Relaxed surfaces of Ni2FeO4 (Fd-3m)

Miller indices refer to the conventional cell with roughly a = 8.2 Å. A slab's termination, or an adsorbate's site, needn't be the most stable one. Unless it was free, the lattice is the bulk crystal's, which may come from another functional.

A (310) slab with N added as an adsorbate (12 Fe, 1 N, 24 Ni and 48 O atoms, net moment 15.1 μB), relaxed in RPBE with the first 47 atoms held:
85
Lattice="8.3235 0 0 0 13.1605 0 0 0 22.126" pbc="T T F"
O 1.936 8.112 5.653
O 6.475 8.354 6.003
Ni 0.087 8.405 6.054
O 8.038 10.382 6.301
Ni 2.355 9.731 6.536
O 4.311 10.129 6.54
O 4.079 3.536 6.591
Fe 6.21 10.044 6.631
Ni 2.283 3.506 6.743
Fe 2.851 6.934 6.73
O 0.288 3.511 6.772
O 5.988 11.912 6.898
O 2.225 11.644 7.111
O 1.957 5.379 7.218
O 6.495 5.41 7.168
Ni 4.146 11.899 7.195
Ni 0.049 5.313 7.257
Fe 0.352 11.914 7.304
O 4.243 0.53 7.73
O 8.187 0.5 7.746
O 0.002 7.233 7.681
Ni 6.296 7.246 7.748
Ni 6.221 0.58 7.808
Fe 5.334 4.036 7.75
O 4.285 7.221 7.852
O 6.412 2.555 8.35
O 6.17 9.039 8.443
Ni 0.078 2.664 8.453
O 2.026 2.693 8.531
O 2.203 9.25 8.48
Ni 4.207 9.183 8.576
Fe 3.165 1.258 9.072
O 4.146 11.103 9.14
Fe 1.094 7.888 9.179
Ni 2.188 11.157 9.234
O 0.207 11.389 9.206
O 0.138 4.607 9.25
Ni 2.108 4.608 9.297
O 4.142 4.682 9.357
O 6.369 0.04 9.738
O 6.24 6.626 9.745
Ni 0.072 0.042 9.799
Ni 4.234 6.538 9.827
O 2.207 6.54 9.888
O 2.079 13.115 9.881
O 8.304 1.898 10.27
O 4.368 8.352 10.42
Ni 6.284 1.961 10.334
O 4.316 1.968 10.373
Ni 6.355 8.579 10.386
Fe 5.269 11.847 10.443
O 8.318 8.651 10.487
Fe 7.332 5.326 10.554
O 6.198 3.882 11.081
O 6.374 10.469 11.106
Ni 0.023 10.573 11.062
Ni 4.253 3.911 11.169
O 1.958 10.696 11.184
O 2.267 4.031 11.27
Ni 2.067 6.011 11.819
O 0.048 12.513 11.804
Fe 1.188 2.569 11.871
O 0.095 6.07 11.883
O 4.034 6.084 11.879
Ni 2.122 12.524 11.876
O 4.15 12.532 11.9
Fe 4.513 7.832 12.316
O 2.343 1.223 12.426
O 6.168 1.18 12.403
Ni 4.237 1.262 12.359
Ni 0.002 7.855 12.428
O 6.398 8.081 12.5
O 1.849 7.847 12.729
O 4.48 3.06 12.852
Ni 6.465 3.083 12.871
O 8.267 3.164 12.972
Fe 2.063 9.722 12.998
Ni 6.517 9.992 13.04
O 0.148 9.613 13.108
Fe 7.263 13.033 13.188
O 3.917 9.393 13.294
Ni 4.28 11.388 13.478
O 2.354 11.383 13.641
O 6.171 11.698 13.722
N 8.055 0.416 14.372

A (310) slab (12 Fe, 24 Ni and 48 O atoms, net moment 18.2 μB), relaxed in RPBE with the first 47 atoms held:
84
Lattice="8.3235 0 0 0 13.1605 0 0 0 22.126" pbc="T T F"
O 1.936 8.112 5.653
O 6.475 8.354 6.003
Ni 0.087 8.405 6.054
O 8.038 10.382 6.301
Ni 2.355 9.731 6.536
O 4.311 10.129 6.54
O 4.079 3.536 6.591
Fe 6.21 10.044 6.631
Ni 2.283 3.506 6.743
Fe 2.851 6.934 6.73
O 0.288 3.511 6.772
O 5.988 11.912 6.898
O 2.225 11.644 7.111
O 1.957 5.379 7.218
O 6.495 5.41 7.168
Ni 4.146 11.899 7.195
Ni 0.049 5.313 7.257
Fe 0.352 11.914 7.304
O 4.243 0.53 7.73
O 8.187 0.5 7.746
O 0.002 7.233 7.681
Ni 6.296 7.246 7.748
Ni 6.221 0.58 7.808
Fe 5.334 4.036 7.75
O 4.285 7.221 7.852
O 6.412 2.555 8.35
O 6.17 9.039 8.443
Ni 0.078 2.664 8.453
O 2.026 2.693 8.531
O 2.203 9.25 8.48
Ni 4.207 9.183 8.576
Fe 3.165 1.258 9.072
O 4.146 11.103 9.14
Fe 1.094 7.888 9.179
Ni 2.188 11.157 9.234
O 0.207 11.389 9.206
O 0.138 4.607 9.25
Ni 2.108 4.608 9.297
O 4.142 4.682 9.357
O 6.369 0.04 9.738
O 6.24 6.626 9.745
Ni 0.072 0.042 9.799
Ni 4.234 6.538 9.827
O 2.207 6.54 9.888
O 2.079 13.115 9.881
O 8.304 1.898 10.27
O 4.368 8.352 10.42
Ni 6.27 1.972 10.33
O 4.3 1.971 10.376
Ni 6.349 8.585 10.393
Fe 5.256 11.853 10.447
O 8.307 8.638 10.485
Fe 7.326 5.321 10.554
O 6.188 3.887 11.094
O 6.364 10.492 11.148
Ni 0.046 10.558 11.051
Ni 4.24 3.915 11.173
O 2.012 10.704 11.183
O 2.251 4.024 11.276
Ni 2.058 5.999 11.818
O 0.124 12.519 11.774
Fe 1.172 2.544 11.875
O 0.081 6.05 11.896
O 4.024 6.081 11.882
Ni 2.134 12.494 11.879
O 4.162 12.507 11.946
Fe 4.512 7.826 12.322
O 6.119 1.197 12.41
Ni 4.21 1.265 12.369
Ni 8.306 7.842 12.429
O 2.333 1.169 12.459
O 6.386 8.097 12.516
O 1.826 7.83 12.726
O 4.451 3.068 12.853
Ni 6.446 3.071 12.882
Fe 7.01 12.799 12.893
O 8.241 3.046 13.033
Fe 2.048 9.697 12.996
O 0.148 9.615 13.078
Ni 6.512 10.007 13.092
O 3.876 9.358 13.325
Ni 4.247 11.338 13.576
O 2.312 11.387 13.624
O 6.096 11.626 13.976

A (310) slab with H added as an adsorbate (12 Fe, 1 H, 24 Ni and 48 O atoms, net moment 19 μB), relaxed in r2SCAN with the first 45 atoms held:
85
Lattice="8.1918 0 0 0 12.9524 0 0 0 22.001" pbc="T T F"
O 2.028 3.814 5.858
Ni 3.911 4.181 6.121
O 5.866 4.242 6.053
O 0.223 0.501 6.427
O 4.259 6.158 6.367
Ni 1.734 5.58 6.54
Fe 0.963 2.443 6.598
Fe 6.093 5.913 6.649
O 7.987 5.987 6.575
Ni 1.943 12.684 6.685
O 3.927 12.6 6.766
O 6.303 7.752 6.867
O 1.872 7.516 7.052
Ni 8.16 7.76 7.141
O 5.912 1.535 7.183
Fe 3.747 7.817 7.236
Ni 4.107 1.388 7.397
O 2.286 1.447 7.499
O 4.193 9.586 7.647
O 8.122 9.561 7.572
Ni 6.163 9.663 7.679
Fe 7.112 0.212 7.767
O 4.137 3.238 7.808
Ni 6.096 3.269 7.816
O 8.052 3.183 7.895
O 6.052 11.637 8.236
O 6.18 5.003 8.444
O 2.144 11.75 8.394
Ni 4.07 11.708 8.365
O 1.922 5.211 8.454
Ni 8.147 5.126 8.55
Fe 1.03 10.302 8.902
O 8.171 7.062 9.016
Ni 1.934 7.086 9.122
O 3.932 7.346 9.11
Fe 2.961 3.877 9.203
Ni 2.079 0.642 9.329
O 4.058 0.618 9.251
O 0.032 0.733 9.384
O 5.998 9.119 9.548
O 6.189 2.632 9.741
Ni 4.044 9.112 9.659
Ni 8.14 2.545 9.842
O 2.093 9.025 9.76
O 1.902 2.538 9.953
O 4.115 10.929 10.137
Ni 6.155 11.019 10.209
Fe 7.098 7.793 10.296
O 8.13 11.007 10.282
O 8.034 4.316 10.391
Ni 6.042 4.569 10.377
O 4.101 4.564 10.481
Fe 5.126 1.36 10.579
O 2.088 6.542 11.046
Ni 4.044 6.496 10.961
O 6.259 12.877 11.045
O 6.039 6.495 11.134
Ni 8.155 12.92 11.116
O 1.888 0.058 11.218
O 4 8.442 11.606
Fe 2.941 11.515 11.645
Ni 2.006 8.408 11.724
O 0.093 2.048 11.847
Ni 2.05 2.006 11.818
O 8.139 8.461 11.797
O 4.02 2.028 11.961
O 6.268 10.311 12.214
Ni 8.166 10.336 12.185
Fe 7.874 3.815 12.257
O 1.812 10.235 12.343
Ni 4.078 3.845 12.357
O 5.981 4.018 12.408
O 2.234 3.862 12.627
Fe 5.526 8.638 12.575
Fe 2.033 5.723 12.79
Ni 6.088 12.146 12.837
O 8.026 12.077 12.754
O 3.963 5.617 12.906
H 3.982 0.297 12.971
Ni 5.963 5.862 13.029
O 4.173 12.292 12.963
O 0.155 5.436 13.166
O 1.856 7.341 13.487
Ni 8.151 7.406 13.487
O 6.289 7.557 13.829

A (310) slab with O added as an adsorbate (12 Fe, 24 Ni and 49 O atoms, net moment 20 μB), relaxed in r2SCAN with the first 45 atoms held:
85
Lattice="8.1918 0 0 0 12.9524 0 0 0 22.001" pbc="T T F"
O 2.028 3.814 5.858
Ni 3.911 4.181 6.121
O 5.866 4.242 6.053
O 0.223 0.501 6.427
O 4.259 6.158 6.367
Ni 1.734 5.58 6.54
Fe 0.963 2.443 6.598
Fe 6.093 5.913 6.649
O 7.987 5.987 6.575
Ni 1.943 12.684 6.685
O 3.927 12.6 6.766
O 6.303 7.752 6.867
O 1.872 7.516 7.052
Ni 8.16 7.76 7.141
O 5.912 1.535 7.183
Fe 3.747 7.817 7.236
Ni 4.107 1.388 7.397
O 2.286 1.447 7.499
O 4.193 9.586 7.647
O 8.122 9.561 7.572
Ni 6.163 9.663 7.679
Fe 7.112 0.212 7.767
O 4.137 3.238 7.808
Ni 6.096 3.269 7.816
O 8.052 3.183 7.895
O 6.052 11.637 8.236
O 6.18 5.003 8.444
O 2.144 11.75 8.394
Ni 4.07 11.708 8.365
O 1.922 5.211 8.454
Ni 8.147 5.126 8.55
Fe 1.03 10.302 8.902
O 8.171 7.062 9.016
Ni 1.934 7.086 9.122
O 3.932 7.346 9.11
Fe 2.961 3.877 9.203
Ni 2.079 0.642 9.329
O 4.058 0.618 9.251
O 0.032 0.733 9.384
O 5.998 9.119 9.548
O 6.189 2.632 9.741
Ni 4.044 9.112 9.659
Ni 8.14 2.545 9.842
O 2.093 9.025 9.76
O 1.902 2.538 9.953
O 4.122 10.921 10.076
Ni 6.177 11.019 10.13
O 8.174 11.057 10.241
Fe 7.065 7.79 10.307
O 8.026 4.309 10.389
Ni 6.023 4.57 10.374
O 4.066 4.623 10.483
Fe 5.13 1.342 10.623
O 6.029 6.443 11.038
Ni 4.077 6.575 10.98
O 2.132 6.687 11.083
O 6.186 12.798 11.233
Ni 8.126 12.893 11.16
O 1.914 0.025 11.258
Fe 2.966 11.436 11.624
O 0.096 8.398 11.686
Ni 2.05 8.413 11.739
O 4.02 8.536 11.743
Ni 2.05 1.997 11.822
O 6.401 10.122 11.779
O 0.082 2.067 11.852
O 4.008 2.109 11.902
Ni 0.005 10.239 12.083
Fe 7.835 3.838 12.265
O 1.812 10.145 12.349
Ni 4.047 3.904 12.351
O 5.956 4.134 12.437
O 2.188 3.913 12.624
O 7.958 11.955 12.755
O 3.887 5.662 12.945
Fe 1.985 5.753 12.862
Ni 5.824 6.06 12.939
O 4.317 11.195 12.873
Ni 6.088 11.713 12.873
O 0.137 5.514 13.11
Fe 5.179 9.328 13.07
Ni 8.007 7.504 13.389
O 1.755 7.399 13.498
O 6.096 7.811 13.583
O 6.12 10.386 14.161

A (310) slab (12 Fe, 24 Ni and 48 O atoms, net moment 20 μB), relaxed in r2SCAN with the first 45 atoms held:
84
Lattice="8.1918 0 0 0 12.9524 0 0 0 22.001" pbc="T T F"
O 2.028 3.814 5.858
Ni 3.911 4.181 6.121
O 5.866 4.242 6.053
O 0.223 0.501 6.427
O 4.259 6.158 6.367
Ni 1.734 5.58 6.54
Fe 0.963 2.443 6.598
Fe 6.093 5.913 6.649
O 7.987 5.987 6.575
Ni 1.943 12.684 6.685
O 3.927 12.6 6.766
O 6.303 7.752 6.867
O 1.872 7.516 7.052
Ni 8.16 7.76 7.141
O 5.912 1.535 7.183
Fe 3.747 7.817 7.236
Ni 4.107 1.388 7.397
O 2.286 1.447 7.499
O 4.193 9.586 7.647
O 8.122 9.561 7.572
Ni 6.163 9.663 7.679
Fe 7.112 0.212 7.767
O 4.137 3.238 7.808
Ni 6.096 3.269 7.816
O 8.052 3.183 7.895
O 6.052 11.637 8.236
O 6.18 5.003 8.444
O 2.144 11.75 8.394
Ni 4.07 11.708 8.365
O 1.922 5.211 8.454
Ni 8.147 5.126 8.55
Fe 1.03 10.302 8.902
O 8.171 7.062 9.016
Ni 1.934 7.086 9.122
O 3.932 7.346 9.11
Fe 2.961 3.877 9.203
Ni 2.079 0.642 9.329
O 4.058 0.618 9.251
O 0.032 0.733 9.384
O 5.998 9.119 9.548
O 6.189 2.632 9.741
Ni 4.044 9.112 9.659
Ni 8.14 2.545 9.842
O 2.093 9.025 9.76
O 1.902 2.538 9.953
O 4.127 10.924 10.116
Ni 6.176 11.015 10.172
Fe 7.056 7.779 10.298
O 8.157 11.039 10.253
O 8.028 4.309 10.392
Ni 6.03 4.571 10.379
O 4.075 4.595 10.485
Fe 5.128 1.355 10.598
O 6.018 6.445 11.048
Ni 4.051 6.531 10.95
O 2.084 6.654 11.057
O 6.243 12.859 11.106
Ni 8.167 12.902 11.137
O 1.954 0.019 11.266
O 3.956 8.472 11.607
O 0.043 8.419 11.695
Ni 2.001 8.388 11.687
Fe 3.015 11.444 11.734
Ni 2.067 1.994 11.822
O 0.097 2.068 11.855
O 4.029 2.095 11.926
O 6.383 10.208 12.002
Ni 0.013 10.269 12.107
Fe 7.841 3.837 12.267
O 1.817 10.122 12.324
Ni 4.065 3.895 12.359
O 5.967 4.14 12.448
O 2.209 3.902 12.635
O 8.022 12.009 12.735
Ni 6.037 11.925 12.814
Fe 1.999 5.741 12.853
O 3.892 5.668 12.926
Fe 5.061 9.213 12.902
Ni 5.83 6.075 12.961
O 0.166 5.494 13.136
O 4.318 11.158 13.073
O 1.77 7.411 13.45
Ni 8.008 7.472 13.379
O 6.125 7.842 13.644
